Relaxed structures from a DFT study of Mg on Al's site in GaAlAs2 (P-4m2)

They can include metastable forms and reference structures, such as a clean host or a free molecule. Learned potentials proposed many of the starting structures, and made any amorphous part.

A periodic cell (Al11As24Ga12Mg, charge -1), relaxed in r2SCAN:
48
Lattice="-4.0142 -8.0284 -5.6691 4.0142 -8.0284 5.6691 -8.0284 4.0142 5.6691" pbc="T T T"
Al -6.027 -6.029 -2.878
Al -1.995 -10.025 -2.801
As -2.028 -12.053 -1.449
As -2.008 -8.091 -1.362
As -6.011 -8.012 -1.416
As -5.996 -4.036 -1.446
As -1.995 -3.955 -1.368
Ga -0.033 -12.067 -0.011
Ga -4 -8.056 0.025
Ga -0.013 -8.062 0.016
Ga -8.03 -8.012 -0.005
Ga -7.99 -4.003 -0.011
Ga -3.995 -3.978 0.009
Ga -0.01 -3.967 0.025
As -0.059 -14.06 1.369
As 0.007 -10.069 1.432
As -8.025 -6.011 1.428
As -4.011 -6.013 1.413
As 0.009 -6.015 1.399
As -7.954 -2.005 1.368
As 0.027 -1.97 1.446
As -4.036 -10.057 1.453
As -3.994 -1.985 1.451
Al -2.002 -10.044 2.835
Al -6.011 -6.023 2.836
Al -1.993 -6.006 2.81
Mg -10.028 -2.013 2.837
Al -6.016 -1.995 2.821
Al -1.982 -1.988 2.845
Al -6.038 -10.049 2.859
Al 1.995 -10.049 2.862
As -6.027 -8.029 4.25
As -1.993 -8.01 4.211
As 1.987 -8.022 4.214
As -6.034 -4.009 4.24
As -2.015 -4.009 4.24
As -6.025 -12.055 4.263
As -6.037 0.006 4.251
Ga -3.987 -8.041 5.65
Ga -0.003 -8.028 5.666
Ga 3.979 -8.015 5.653
Ga -4.027 -4.021 5.669
Ga -0.007 -4.016 5.669
As -4.038 -6.033 7.087
As -0.037 -6.023 7.093
As -4.014 -2.003 7.084
Al -2.038 -6.019 8.507
Al -6.029 -2.006 8.489

A periodic cell (Al23As48Ga24Mg, charge -1), relaxed in r2SCAN:
96
Lattice="8.0284 0 -11.3381 4.0142 12.0426 -5.6691 8.0284 4.0142 11.3381" pbc="T T T"
Al 10.053 10.039 -14.167
As 10.037 8.028 -12.753
As 10.049 12.048 -12.759
As 14.053 11.968 -12.713
Ga 8.03 8.018 -11.327
Ga 12.045 8.016 -11.325
Ga 8.041 12.042 -11.343
Ga 12.067 12.015 -11.329
As 7.957 2.006 -9.963
As 8.038 6.011 -9.911
As 12.034 6.006 -9.914
As 8.028 10.036 -9.917
As 12.037 10.017 -9.899
As 16.051 14.042 -9.933
Mg 10.037 2.004 -8.504
Al 6.032 6.019 -8.498
Al 10.037 6.034 -8.471
Al 6.022 10.042 -8.497
Al 10.037 10.036 -8.502
Al 14.052 10.026 -8.498
As 6.037 4.01 -7.09
As 6.023 8.031 -7.086
As 14.05 8.024 -7.079
As 10.032 8.052 -7.08
As 6.021 12.043 -7.08
As 10.056 12.04 -7.11
As 14.06 12.042 -7.095
As 10.04 4.084 -7.045
Ga 4.032 4.008 -5.669
Ga 8.055 4.042 -5.66
Ga 12.026 4.039 -5.66
Ga 4.016 8.036 -5.661
Ga 8.03 8.044 -5.657
Ga 12.037 8.03 -5.66
Ga 16.062 12.04 -5.667
Ga 8.059 12.065 -5.678
Ga 12.05 12.052 -5.676
As 8.033 2.007 -4.26
As 12.034 10.048 -4.252
As 16.08 14.054 -4.25
As 4.022 2.004 -4.243
As 4.015 6.019 -4.249
As 8.022 6.042 -4.232
As 12.055 6.035 -4.223
As 4.026 10.044 -4.245
As 16.06 10.034 -4.242
As 8.023 10.053 -4.245
As 12.077 14.049 -4.241
Al 2.015 2.007 -2.822
Al 6.037 2.008 -2.841
Al 10.036 2.006 -2.846
Al 2.012 6.016 -2.826
Al 6.023 6.022 -2.834
Al 10.036 6.031 -2.83
Al 14.056 6.032 -2.821
Al 6.025 10.021 -2.804
Al 10.027 10.046 -2.834
Al 14.04 10.052 -2.846
Al 14.078 14.05 -2.836
As 2.005 4.015 -1.411
As 6.039 4.02 -1.44
As 10.037 4.014 -1.429
As 14.036 3.998 -1.447
As 6.019 8.005 -1.411
As 10.03 8.037 -1.418
As 14.035 8.055 -1.437
As 10.03 12.048 -1.417
As 14.052 12.047 -1.417
Ga 4.042 3.994 -0.009
Ga 8.032 4.008 -0.002
Ga 12.042 4.021 -0.008
Ga 16.029 4.029 -0.009
Ga 8.023 8.022 0.01
Ga 12.037 8.029 0
Ga 16.029 8.014 -0.004
Ga 8.01 12.006 0.009
Ga 12.036 12.04 -0.001
As 4.09 2.007 1.378
As 8.012 6.013 1.427
As 12.013 6.022 1.424
As 12.05 10.033 1.427
As 12.045 14.051 1.421
As 8.046 10.015 1.451
Al 6.037 2.007 2.811
Al 6.006 6.015 2.841
Al 10.017 6.018 2.836
Al 14.038 6.022 2.808
Al 10.022 14.04 2.814
Al 10.05 10.025 2.851
As 10.038 4.013 4.25
As 10.039 12.043 4.248
As 6.015 4.009 4.251
As 10.042 8.02 4.258
Ga 8.022 4.017 5.666
Ga 8.031 8.023 5.677
As 8.034 6.019 7.102

A periodic cell (Al11As24Ga12Mg, charge -1), relaxed in HSE06:
48
Lattice="-4.0142 -8.0284 -5.6691 4.0142 -8.0284 5.6691 -8.0284 4.0142 5.6691" pbc="T T T"
Al -6.027 -6.029 -2.878
Al -1.995 -10.025 -2.801
As -2.028 -12.053 -1.449
As -2.008 -8.091 -1.362
As -6.011 -8.012 -1.416
As -5.996 -4.036 -1.446
As -1.995 -3.955 -1.368
Ga -0.033 -12.067 -0.011
Ga -4 -8.056 0.025
Ga -0.013 -8.062 0.016
Ga -8.03 -8.012 -0.005
Ga -7.99 -4.003 -0.011
Ga -3.995 -3.978 0.009
Ga -0.01 -3.967 0.025
As -0.059 -14.06 1.369
As 0.007 -10.069 1.432
As -8.025 -6.011 1.428
As -4.011 -6.013 1.413
As 0.009 -6.015 1.399
As -7.954 -2.005 1.368
As 0.027 -1.97 1.446
As -4.036 -10.057 1.453
As -3.994 -1.985 1.451
Al -2.002 -10.044 2.835
Al -6.011 -6.023 2.836
Al -1.993 -6.006 2.81
Mg -10.028 -2.013 2.837
Al -6.016 -1.995 2.821
Al -1.982 -1.988 2.845
Al -6.038 -10.049 2.859
Al 1.995 -10.049 2.862
As -6.027 -8.029 4.25
As -1.993 -8.01 4.211
As 1.987 -8.022 4.214
As -6.034 -4.009 4.24
As -2.015 -4.009 4.24
As -6.025 -12.055 4.263
As -6.037 0.006 4.251
Ga -3.987 -8.041 5.65
Ga -0.003 -8.028 5.666
Ga 3.979 -8.015 5.653
Ga -4.027 -4.021 5.669
Ga -0.007 -4.016 5.669
As -4.038 -6.033 7.087
As -0.037 -6.023 7.093
As -4.014 -2.003 7.084
Al -2.038 -6.019 8.507
Al -6.029 -2.006 8.489

A periodic cell (Al11As24Ga12Mg, net moment 1 μB), relaxed in HSE06:
48
Lattice="-4.0142 -8.0284 -5.6691 4.0142 -8.0284 5.6691 -8.0284 4.0142 5.6691" pbc="T T T"
Al -6.036 -6.024 -2.878
Al -1.992 -10.01 -2.815
Mg -2.006 -6.007 -2.826
As -2.025 -12.039 -1.436
As -6.015 -8.006 -1.407
As -6.002 -4.028 -1.437
As -2.01 -8.084 -1.337
As -1.999 -3.929 -1.334
Ga -0.028 -12.063 -0.016
Ga -8.03 -8.008 -0.006
Ga -4.011 -8.047 0.029
Ga -0.003 -8.049 0.017
Ga -7.993 -3.994 -0.013
Ga -4.011 -3.978 0.016
Ga 0.004 -3.966 0.026
As -0.061 -14.055 1.385
As 0.003 -10.065 1.434
As -8.023 -6.003 1.432
As -4.016 -6.009 1.431
As 0.008 -6.008 1.414
As -7.964 -1.996 1.385
As -4.034 -10.057 1.457
As -3.997 -1.976 1.459
As 0.024 -1.958 1.452
Al -2.004 -10.038 2.833
Al 2 -10.044 2.838
Al -6.019 -6.017 2.843
Al -1.995 -5.999 2.816
Al -6.017 -1.988 2.823
Al -1.984 -1.982 2.845
Al -6.038 -10.041 2.854
As -1.994 -8.008 4.218
As 1.991 -8.021 4.224
As -6.032 -4.001 4.25
As -2.016 -4.001 4.247
As -6.022 -12.048 4.267
As -6.027 -8.027 4.257
As -6.033 0.016 4.259
Ga -3.987 -8.04 5.645
Ga 3.986 -8.009 5.645
Ga -0.003 -8.026 5.659
Ga -4.025 -4.013 5.666
Ga -0.008 -4.01 5.663
As -4.031 -6.029 7.086
As -0.038 -6.019 7.094
As -4.015 -1.998 7.09
Al -2.035 -6.013 8.503
Al -6.025 -1.997 8.487

A periodic cell (Al11As24Ga12Mg, charge -1), relaxed in DD-RSH-CAM:
48
Lattice="-4.0142 -8.0284 -5.6691 4.0142 -8.0284 5.6691 -8.0284 4.0142 5.6691" pbc="T T T"
Al -6.025 -6.029 -2.878
Al -1.993 -10.025 -2.801
As -2.03 -12.054 -1.457
As -5.994 -4.036 -1.452
As -2.006 -8.092 -1.369
As -6.013 -8.013 -1.424
As -1.998 -3.956 -1.376
Ga -0.034 -12.064 -0.014
Ga -4.001 -8.053 0.022
Ga -0.012 -8.064 0.02
Ga -8.029 -8.015 -0.001
Ga -7.991 -4 -0.014
Ga -3.995 -3.98 0.013
Ga -0.01 -3.964 0.022
As -0.059 -14.057 1.372
As 0.007 -10.07 1.442
As -8.025 -6.008 1.432
As -4.01 -6.015 1.423
As 0.01 -6.012 1.403
As -7.954 -2.006 1.378
As -4.036 -10.054 1.457
As -3.994 -1.982 1.455
As 0.027 -1.972 1.456
Al -2.004 -10.045 2.835
Al -6.013 -6.024 2.835
Al -1.991 -6.006 2.81
Mg -10.03 -2.014 2.836
Al -6.014 -1.995 2.821
Al -1.984 -1.988 2.845
Al -6.037 -10.049 2.859
Al 1.997 -10.049 2.862
As -6.024 -8.029 4.243
As -1.995 -8.011 4.203
As 1.99 -8.023 4.207
As -6.036 -4.01 4.232
As -2.013 -4.009 4.233
As -6.034 0.006 4.245
As -6.027 -12.056 4.254
Ga -3.986 -8.044 5.654
Ga -0.003 -8.025 5.664
Ga 3.98 -8.017 5.657
Ga -4.028 -4.018 5.666
Ga -0.007 -4.018 5.673
As -4.038 -6.03 7.091
As -0.037 -6.025 7.103
As -4.014 -2.005 7.094
Al -2.039 -6.019 8.506
Al -6.03 -2.007 8.489

A periodic cell (Al11As24Ga12Mg, net moment 1 μB), relaxed in DD-RSH-CAM:
48
Lattice="-4.0142 -8.0284 -5.6691 4.0142 -8.0284 5.6691 -8.0284 4.0142 5.6691" pbc="T T T"
Al -6.034 -6.024 -2.878
Mg -2.007 -6.008 -2.826
As -2.027 -12.039 -1.444
As -6.017 -8.007 -1.416
As -6 -4.029 -1.444
As -2.008 -8.084 -1.344
As -2.002 -3.929 -1.342
Ga -0.029 -12.06 -0.019
Ga -0.003 -8.051 0.021
Ga -8.029 -8.01 -0.002
Ga -4.012 -8.044 0.027
Ga -7.994 -3.991 -0.016
Ga -4.011 -3.98 0.02
Ga 0.003 -3.963 0.023
As -0.062 -14.052 1.389
As 0.002 -10.067 1.444
As -8.023 -6 1.436
As -4.016 -6.011 1.441
As 0.008 -6.005 1.418
As -7.964 -1.998 1.396
As -4.034 -10.053 1.461
As -3.997 -1.973 1.463
As 0.024 -1.96 1.461
Al -2.006 -10.038 2.833
Al 2.002 -10.044 2.838
Al -6.02 -6.018 2.843
Al -1.993 -5.999 2.816
Al -6.015 -1.988 2.823
Al -1.985 -1.983 2.845
Al -6.036 -10.041 2.854
Al -10.019 -5.996 2.854
As -1.996 -8.009 4.21
As 1.993 -8.021 4.217
As -6.034 -4.002 4.242
As -2.013 -4.002 4.24
As -6.025 -12.048 4.259
As -6.025 -8.027 4.25
As -6.03 0.016 4.253
Ga -3.986 -8.043 5.649
Ga 3.987 -8.011 5.649
Ga -0.003 -8.023 5.657
Ga -4.025 -4.01 5.663
Ga -0.008 -4.012 5.667
As -4.031 -6.026 7.09
As -0.038 -6.021 7.104
As -4.015 -2 7.1
Al -2.037 -6.013 8.503
Al -6.027 -1.998 8.487
